Relaxed point defects in Hf2Te3 (R-3)

Each is one defect in a periodic cell, named by the atoms that it adds and removes. Nearby atoms may have rearranged, and its site needn't be the most stable one. Unless it was free, the lattice is the bulk crystal's, which may come from another functional.

One interstitial H atom (HHf16Te24), relaxed in r2SCAN+rVV10 with the lattice free:
41
Lattice="6.9619 4.0034 -6.62 0.0027 8.0382 6.6417 6.9438 -3.9899 6.6094" pbc="T T T"
Hf 6.934 3.982 -6.58
Hf 6.953 3.931 -3.403
Hf 10.415 2.016 -3.299
Te 5.922 5.975 -1.579
Te 9.225 3.918 -1.518
Te 5.818 2.159 -1.366
Hf 6.988 -0.029 0.054
Te 4.754 8.116 1.249
Te 11.643 3.919 1.519
Te 4.55 0.005 1.569
Te 11.486 -0.044 1.609
Te 1.204 2.042 1.62
Te 8.176 2.089 1.603
Te 8.039 6.08 1.625
Te 8.137 9.913 1.608
Te 4.653 3.981 1.674
Hf 6.927 0.008 3.211
Hf 10.503 5.982 3.183
Hf 3.688 6.319 3.242
Hf 6.974 4.029 3.308
Hf 13.87 4.031 3.313
Hf 10.458 2.037 3.415
Hf 6.66 8.099 3.44
Hf 3.767 9.747 3.373
Hf 3.476 1.932 3.459
H 4.676 8.051 3.83
Te 9.288 -0.136 4.943
Te 2.343 4.139 4.967
Te 9.254 4.1 5.04
Te 12.714 5.963 5.047
Te 9.279 8.002 4.96
Te 5.744 -1.922 5.054
Te 5.897 1.996 5.07
Te 5.803 5.896 5.169
Te 2.385 8.017 5.206
Hf 3.466 2.046 6.627
Hf 10.422 1.957 6.556
Te 4.72 4.108 8.223
Te 8.111 2.053 8.263
Te 8.232 5.964 8.299
Hf 6.983 4.042 10.075

One interstitial O atom (Hf28OTe42), relaxed in r2SCAN+rVV10 with the lattice free:
71
Lattice="6.987 8.089 6.6094 10.4316 -2.0125 -6.5704 -3.4842 10.0854 -6.588" pbc="T T T"
Hf 7.013 8.099 -9.982
Te 5.684 6.103 -8.25
Te 9.257 12.195 -8.194
Te 9.371 4.043 -8.14
Te 9.223 8.005 -8.098
Te 5.954 10.12 -8.131
Te 2.358 8.166 -8.032
Hf 6.932 4.058 -6.61
Hf 10.434 10.124 -6.573
Hf 3.553 10.188 -6.547
Hf 13.919 16.148 -6.544
Te 8.214 13.956 -5.472
Te 8.163 1.953 -5.067
Te 11.496 4.065 -5.062
Te 8.178 6.14 -5.063
Te 11.655 0.085 -5.045
Te 4.536 4.045 -5.016
Te 1.214 6.133 -5.014
Te -2.286 7.981 -5.02
Te 4.692 8.001 -5.021
Te 11.656 8.005 -5.03
Te 1.078 10.116 -5.05
Te 8.043 10.144 -4.952
Te 4.765 12.203 -4.938
Te 11.636 12.21 -4.944
Te 11.525 16.126 -4.88
Hf -0.021 4.023 -3.406
Hf 6.975 4.039 -3.438
Hf 13.882 4.118 -3.419
Hf 3.453 10.066 -3.401
Hf 10.482 10.065 -3.387
Hf 3.485 2.051 -3.268
Hf 10.439 2.063 -3.307
Hf 6.988 8.039 -3.292
Hf -0.005 8.103 -3.304
Hf 13.96 8.091 -3.293
Hf 3.56 14.151 -3.263
Hf 7.065 15.792 -3.313
Hf 7.037 0.102 -3.15
Hf 10.444 6.048 -3.197
Hf 3.492 6.095 -3.171
Hf -0.012 12.064 -3.191
Hf 7.141 12.389 -3.168
Hf 10.094 14.043 -3.208
Hf 13.964 12.066 -3.149
O 8.118 14.138 -2.691
Te 5.816 10.11 -1.653
Te 2.391 -0.094 -1.646
Te 2.267 3.98 -1.559
Te 9.209 3.992 -1.581
Te 5.917 6.044 -1.56
Te 12.858 6.099 -1.572
Te 9.254 8.144 -1.565
Te 2.398 12.09 -1.576
Te 2.222 16.098 -1.57
Te 5.777 2.16 -1.542
Te 2.277 8.163 -1.547
Te 16.207 8.181 -1.495
Te 12.755 9.988 -1.521
Te 9.494 11.891 -1.383
Te 5.568 14.208 -1.323
Hf 3.501 6.065 -0.003
Hf 10.452 6.086 -0.011
Hf 7.009 12.131 0.046
Te 4.723 8.178 1.515
Te 4.69 3.981 1.613
Te 8.095 6.083 1.64
Te 8.175 10.006 1.616
Te 4.571 12.119 1.559
Te 11.652 8.055 1.725
Hf 6.906 8.114 3.44

One interstitial Be atom (BeHf28Te42), relaxed in r2SCAN+rVV10 with the lattice free:
71
Lattice="6.9638 8.0372 6.5915 10.4498 -2.0048 -6.6008 -3.4714 10.0318 -6.5847" pbc="T T T"
Hf 6.95 8.003 -10.038
Te 9.322 4.005 -8.26
Te 2.341 7.922 -8.246
Te 9.24 7.947 -8.192
Te 5.938 10.039 -8.156
Te 9.271 12.118 -8.158
Te 5.86 6.242 -8.021
Hf 6.993 4.034 -6.583
Hf 3.508 10.016 -6.615
Hf 10.455 10.012 -6.63
Te 11.704 12.155 -5.267
Te 11.513 4.022 -5.074
Te 11.653 7.954 -5.057
Te 1.094 10.048 -5.059
Te 4.722 12.135 -5.081
Te 11.667 0.065 -5.044
Te 8.195 1.947 -5.019
Te 4.568 4.022 -5.041
Te 1.241 6.096 -5.033
Te 8.219 6.097 -4.991
Te -2.298 7.917 -5.012
Te 4.698 7.943 -5.016
Te 8.225 13.979 -4.974
Te 11.52 16.066 -5.036
Te 8.152 10.062 -4.914
Hf 0.042 3.992 -3.423
Hf 6.926 4.018 -3.4
Hf 13.923 3.966 -3.438
Hf 3.516 10.089 -3.436
Hf 10.757 10.187 -3.392
Hf 6.946 16.069 -3.418
Hf 3.52 2.032 -3.306
Hf 10.483 2.02 -3.309
Hf 6.949 7.997 -3.285
Hf 0.022 8.055 -3.309
Hf 13.869 8.152 -3.328
Hf 10.692 13.905 -3.296
Hf 3.508 14.047 -3.31
Hf 6.998 0.06 -3.186
Hf 3.508 5.971 -3.182
Hf 10.505 5.987 -3.178
Hf 0.036 12.04 -3.202
Hf 13.691 12.029 -3.199
Hf 6.898 12.076 -3.196
Te 2.423 -0.007 -1.567
Te 9.244 3.946 -1.568
Te 12.899 6.006 -1.596
Te 2.313 8.117 -1.599
Te 9.333 8.139 -1.638
Te 16.224 8.121 -1.604
Te 5.752 9.966 -1.559
Te 2.436 12.032 -1.571
Te 2.286 15.98 -1.589
Te 5.772 2.097 -1.536
Te 2.275 3.929 -1.548
Te 5.909 6.011 -1.53
Te 9.326 12.03 -1.546
Be 11.712 12.07 -1.523
Te 5.771 14.162 -1.547
Te 12.809 9.839 -1.364
Hf 3.49 6.031 0.001
Hf 10.485 6.023 -0.007
Hf 6.955 12.054 0.024
Te 4.698 3.918 1.528
Te 8.045 6.042 1.524
Te 8.179 9.943 1.545
Te 4.68 8.113 1.604
Te 11.677 8.11 1.571
Te 4.551 12.106 1.566
Hf 6.981 8.018 3.398
Hf 6.955 8.029 6.574

One interstitial F atom (FHf28Te42), relaxed in r2SCAN+rVV10 with the lattice free:
71
Lattice="6.9992 8.0701 6.576 10.5038 -2.0104 -6.5899 -3.4784 10.0508 -6.5539" pbc="T T T"
Hf 7.04 8.099 -9.981
Te 9.372 4.008 -8.229
Te 2.347 7.926 -8.22
Te 9.323 7.978 -8.161
Te 5.971 10.097 -8.114
Te 9.304 12.143 -8.147
Te 5.957 6.324 -7.977
Hf 6.998 4.034 -6.573
Hf 3.515 10.032 -6.602
Hf 10.497 10.043 -6.604
Te 11.786 12.213 -5.319
Te 11.724 0.093 -5.063
Te 11.575 4.042 -5.079
Te 4.699 12.168 -5.096
Te 8.232 1.934 -5.043
Te 4.577 4.026 -5.035
Te 1.226 6.108 -5.031
Te 8.251 6.112 -4.989
Te -2.3 7.955 -4.956
Te 4.721 7.963 -5.009
Te 11.701 7.998 -4.984
Te 1.094 10.071 -5.047
Te 11.606 16.093 -4.982
Te 8.187 10.118 -4.882
Te 8.253 14.028 -4.896
Hf 0.066 3.997 -3.413
Hf 7.016 4.008 -3.418
Hf 13.991 3.968 -3.448
Hf 3.524 10.103 -3.432
Hf 10.771 10.25 -3.36
Hf 6.952 16.137 -3.392
Hf 3.476 1.99 -3.317
Hf 10.506 2.042 -3.322
Hf 6.981 8.044 -3.277
Hf 0.041 8.068 -3.295
Hf 13.99 8.064 -3.292
Hf 3.51 14.075 -3.299
Hf 7.047 0.037 -3.192
Hf 3.475 6.008 -3.182
Hf 10.534 5.973 -3.168
Hf 0.035 12.08 -3.189
Hf 6.804 12.126 -3.162
Hf 13.814 12.108 -3.162
Hf 10.763 13.944 -3.211
F 11.723 12.08 -2.521
Te 5.786 2.091 -1.589
Te 2.294 3.931 -1.553
Te 5.922 6.016 -1.574
Te 12.95 5.974 -1.583
Te 2.318 8.148 -1.579
Te 16.337 8.131 -1.602
Te 9.382 8.165 -1.64
Te 2.433 12.049 -1.565
Te 2.308 16.041 -1.596
Te 2.432 -0.008 -1.535
Te 9.285 3.946 -1.548
Te 5.74 9.976 -1.543
Te 9.209 12.08 -1.542
Te 5.741 14.229 -1.517
Te 12.928 9.813 -1.379
Hf 3.503 6.04 -0.019
Hf 10.525 6.039 -0.004
Hf 6.906 12.099 0.024
Hf 3.516 18.103 0.013
Te 4.71 3.928 1.503
Te 8.07 6.059 1.503
Te 8.201 9.983 1.511
Te 4.725 8.111 1.579
Te 11.73 8.132 1.559
Te 4.554 12.127 1.632
Hf 7.058 8.058 3.379

One interstitial B atom (BHf28Te42), relaxed in r2SCAN+rVV10 with the lattice free:
71
Lattice="6.9492 8.0233 6.5344 10.4613 -1.962 -6.6254 -3.4484 10.1068 -6.6541" pbc="T T T"
Hf 7.059 8.002 -10.095
Te 5.747 10.112 -8.471
Te 5.841 6.182 -8.188
Te 9.256 8.01 -8.227
Te 9.287 12.223 -8.216
Te 9.451 4.089 -8.15
Te 2.345 7.915 -8.11
Hf 3.484 10.109 -6.688
Hf 10.434 10.097 -6.658
Hf 6.999 4.052 -6.638
Te -2.217 8.002 -5.228
Te 7.954 10.05 -5.221
Te 11.518 4.083 -5.128
Te 1.239 6.106 -5.071
Te 8.216 6.164 -5.136
Te 4.715 8.011 -5.124
Te 11.627 7.971 -5.147
Te 1.069 10.072 -5.1
Te 4.691 12.134 -5.075
Te 11.682 12.11 -5.077
Te 11.494 16.063 -5.141
Te 11.603 0.116 -5
Te 8.193 1.988 -4.963
Te 8.126 13.987 -4.992
Te 4.626 4.076 -4.939
Hf 3.626 1.605 -3.512
Hf 13.914 4.037 -3.477
Hf 3.46 10.023 -3.465
Hf 10.26 9.968 -3.516
Hf 6.529 -0.13 -3.431
Hf -0.044 4.098 -3.424
Hf 7.106 4.166 -3.414
Hf 13.911 7.921 -3.39
Hf -0.036 8.03 -3.362
Hf 14.146 12.313 -3.372
Hf 3.406 14.04 -3.361
Hf 10.497 14.032 -3.381
Hf 10.492 2.208 -3.278
Hf 10.456 6.108 -3.286
Hf 7.001 8.073 -3.349
Hf 3.554 6.182 -3.235
Hf 6.968 11.918 -3.24
Hf -0.039 12.055 -3.241
Hf 6.938 16.067 -3.225
Te 12.798 10.198 -2.015
Te 2.381 3.904 -1.789
Te 5.787 2.077 -1.676
Te 16.172 8.176 -1.655
Te 12.814 6.002 -1.599
Te 5.926 6.07 -1.559
Te 2.258 8.129 -1.585
Te 9.246 8.085 -1.576
Te 5.705 9.934 -1.585
Te 2.378 12.02 -1.618
Te 9.388 12.008 -1.633
Te 5.688 14.008 -1.595
Te 2.229 15.993 -1.612
Te 2.319 0.017 -1.485
Te 9.307 4.101 -1.51
Hf 3.46 5.96 -0.082
Hf 17.334 6.076 -0.056
Hf 6.977 11.999 -0.043
Hf 10.593 6.275 0.367
Te 12.021 8.732 0.675
Te 4.617 3.869 1.536
Te 4.67 8.046 1.477
Te 4.536 12.031 1.514
Te 8.015 5.969 1.636
Te 8.094 9.906 1.565
B 11.284 7.512 2.285
Hf 6.834 7.953 3.397
